Relaxed surfaces of Zr3O3N2 (C2/c)

Miller indices refer to the conventional cell with roughly a = 11.4 Å, b = 5.1 Å, c = 7.2 Å, beta = 108.4°. A slab's termination, or an adsorbate's site, needn't be the most stable one. Unless it was free, the lattice is the bulk crystal's, which may come from another functional.

A (11-2) slab (16 N, 24 O and 24 Zr atoms), relaxed in r2SCAN with the first 26 atoms held:
64
Lattice="6.2559 0 0 -0.297 10.9193 0 0 0 26.2312" pbc="T T F"
O 3.752 6.927 11.134
N 0.899 5.549 11.179
Zr 1.961 3.712 11.392
Zr 5.111 2.019 11.633
Zr 5.185 5.448 11.607
Zr 1.835 7.478 11.633
Zr 4.741 9.509 11.66
Zr 2.006 0.326 11.874
O -0.083 8.03 12.133
N 2.771 9.408 12.087
O 6.125 0.344 12.47
N 3.138 1.844 12.571
O 5.785 3.571 12.802
O 2.227 4.205 13.429
N 4.875 5.932 13.66
O 1.887 7.432 13.761
N 4.944 9.288 14.144
O 1.542 10.666 14.098
Zr 6.006 7.451 14.357
Zr 6.177 0.298 14.598
Zr 2.827 2.329 14.625
Zr 2.901 5.758 14.598
Zr 2.975 9.187 14.571
Zr 6.051 4.065 14.839
O 4.26 0.85 15.098
N 0.858 2.228 15.052
O 0.012 0.015 7.782
O -0.149 7.511 7.76
N 2.932 9.206 7.85
N 3.111 1.746 8.216
O 5.836 2.881 8.184
Zr 0.86 9.212 8.415
Zr 3.969 10.832 8.508
Zr 4.06 3.613 8.649
Zr 1.128 1.603 8.719
O 2.075 4.375 8.884
Zr 0.674 5.868 8.929
Zr 4.095 7.627 8.898
N 4.973 5.558 9.188
O 1.749 7.579 9.554
N 5.118 9.088 9.661
O 1.361 10.7 9.838
O 4.384 0.456 10.523
N 0.854 2.2 10.731
O 4.034 3.652 10.75
O 3.979 4.124 15.482
N 0.903 5.576 15.501
O 3.628 7.32 15.708
O 0.099 7.996 16.393
N 2.597 9.608 16.57
O 0.007 0.198 16.677
N 3.039 2.218 17.043
Zr 3.917 0.149 17.333
Zr 1.083 1.909 17.302
O 5.938 3.401 17.347
Zr 0.628 6.174 17.512
Zr 3.952 4.164 17.583
Zr 3.746 7.864 17.724
Zr 0.599 9.484 17.816
O 2.176 4.896 18.047
N 4.901 6.03 18.016
O 1.744 7.762 18.449
N 4.783 9.49 18.381
O 1.905 0.265 18.471

A (100) slab (24 N, 36 O and 36 Zr atoms), relaxed in r2SCAN with the first 48 atoms held:
96
Lattice="7.1793 0 0 0 10.518 0 0 0 31.0915" pbc="T T F"
Zr 3.501 0.238 12.401
Zr 7.091 5.021 12.401
Zr 3.501 5.497 12.401
Zr 7.091 10.28 12.401
O 1.437 1.15 12.864
O 5.026 4.109 12.864
O 1.437 6.409 12.864
O 5.026 9.368 12.864
O 3.652 1.485 14.229
Zr 1.858 2.629 14.229
Zr 5.447 2.629 14.229
O 0.063 3.774 14.229
O 3.652 6.744 14.229
Zr 1.858 7.888 14.229
Zr 5.447 7.888 14.229
O 0.063 9.033 14.229
O 5.868 1.15 15.594
O 2.279 4.109 15.594
O 5.868 6.409 15.594
O 2.279 9.368 15.594
N 1.586 1.395 16.02
N 5.176 3.864 16.02
N 1.586 6.654 16.02
N 5.176 9.123 16.02
Zr 3.804 0.238 16.057
Zr 0.214 5.021 16.057
Zr 3.804 5.497 16.057
Zr 0.214 10.28 16.057
N 3.987 1.234 17.802
Zr 1.769 2.392 17.765
Zr 5.359 2.867 17.765
N 0.397 4.025 17.802
N 3.987 6.493 17.802
Zr 1.769 7.651 17.765
Zr 5.359 8.126 17.765
N 0.397 9.284 17.802
O 6.884 1.48 18.228
O 3.294 3.779 18.228
O 6.884 6.739 18.228
O 3.294 9.038 18.228
Zr 0.126 0 19.593
Zr 3.715 0 19.593
O 1.92 1.145 19.593
O 5.51 4.114 19.593
Zr 0.126 5.259 19.593
Zr 3.715 5.259 19.593
O 1.92 6.404 19.593
O 5.51 9.373 19.593
O 5.37 0.184 8.133
O 1.78 10.33 8.133
O 5.634 3.549 8.694
O 2.046 6.968 8.696
O 1.739 4.149 8.9
O 5.33 6.368 8.9
Zr 3.578 0.019 8.969
Zr 6.973 4.928 9.049
Zr 3.384 5.587 9.049
Zr 7.168 10.496 8.97
O 0.228 1.472 10.148
O 3.819 9.044 10.149
O 3.761 4.077 10.541
O 0.172 6.439 10.542
N 3.413 1.343 10.557
N 7.004 9.173 10.558
Zr 5.331 2.682 10.701
Zr 1.866 2.941 10.682
Zr 5.456 7.575 10.682
Zr 1.743 7.832 10.701
N 7.028 3.888 10.808
N 3.44 6.629 10.808
N 5.707 1.399 12.395
N 2.119 9.117 12.398
N 2.063 3.867 12.483
N 5.654 6.652 12.485
O 3.92 1.362 21.233
N 6.932 1.368 21.213
O 0.33 3.897 21.233
N 3.343 3.891 21.213
N 6.91 6.549 21.277
O 3.97 6.556 21.305
O 0.381 9.221 21.305
N 3.32 9.228 21.277
Zr 1.828 7.621 21.438
Zr 5.417 8.155 21.437
Zr 1.827 2.377 21.72
Zr 5.416 2.882 21.72
Zr 3.782 0.049 22.838
Zr 0.192 5.211 22.838
Zr 7.013 0.178 22.856
Zr 3.423 5.081 22.857
N 1.838 0.83 23.13
N 5.428 4.429 23.13
N 1.867 6.583 23.104
N 5.456 9.194 23.104
O 5.374 1.416 23.324
O 1.784 3.843 23.325

A (001) slab (8 N, 12 O and 12 Zr atoms), relaxed in r2SCAN with the first 13 atoms held:
32
Lattice="5.259 0 0 -2.6295 5.6764 0 0 0 27.7741" pbc="T T F"
O 1.15 5.423 10.892
N -1.234 2.778 11.784
Zr -0.238 4.487 12.182
O 1.145 0.587 12.637
Zr 2.392 2.364 13.092
N 1.395 4.073 13.49
Zr 0 0 14.333
O -1.15 4.249 14.284
O 3.779 1.428 14.382
N 1.234 1.603 15.176
Zr 0.238 3.312 15.574
O 1.485 5.089 16.029
Zr 2.867 1.189 16.484
O 1.898 1.332 7.721
Zr 0.368 2.645 7.698
O -1.08 4.056 7.848
N 1.445 4.062 8.422
Zr 0.082 5.565 8.887
O 4.372 1.724 9.093
Zr 3.018 3.441 9.651
N -1.387 5.167 10.251
Zr 0.003 1.158 10.933
O 1.538 2.534 10.906
N 3.826 2.914 16.904
O 1.129 3.034 17.575
O 1.393 0.23 17.691
Zr 2.587 4.391 17.886
N 3.984 0.431 18.689
Zr -0.226 2.227 18.921
O -1.373 3.929 19.531
Zr 2.177 0.14 19.617
N 1.216 1.713 20.194
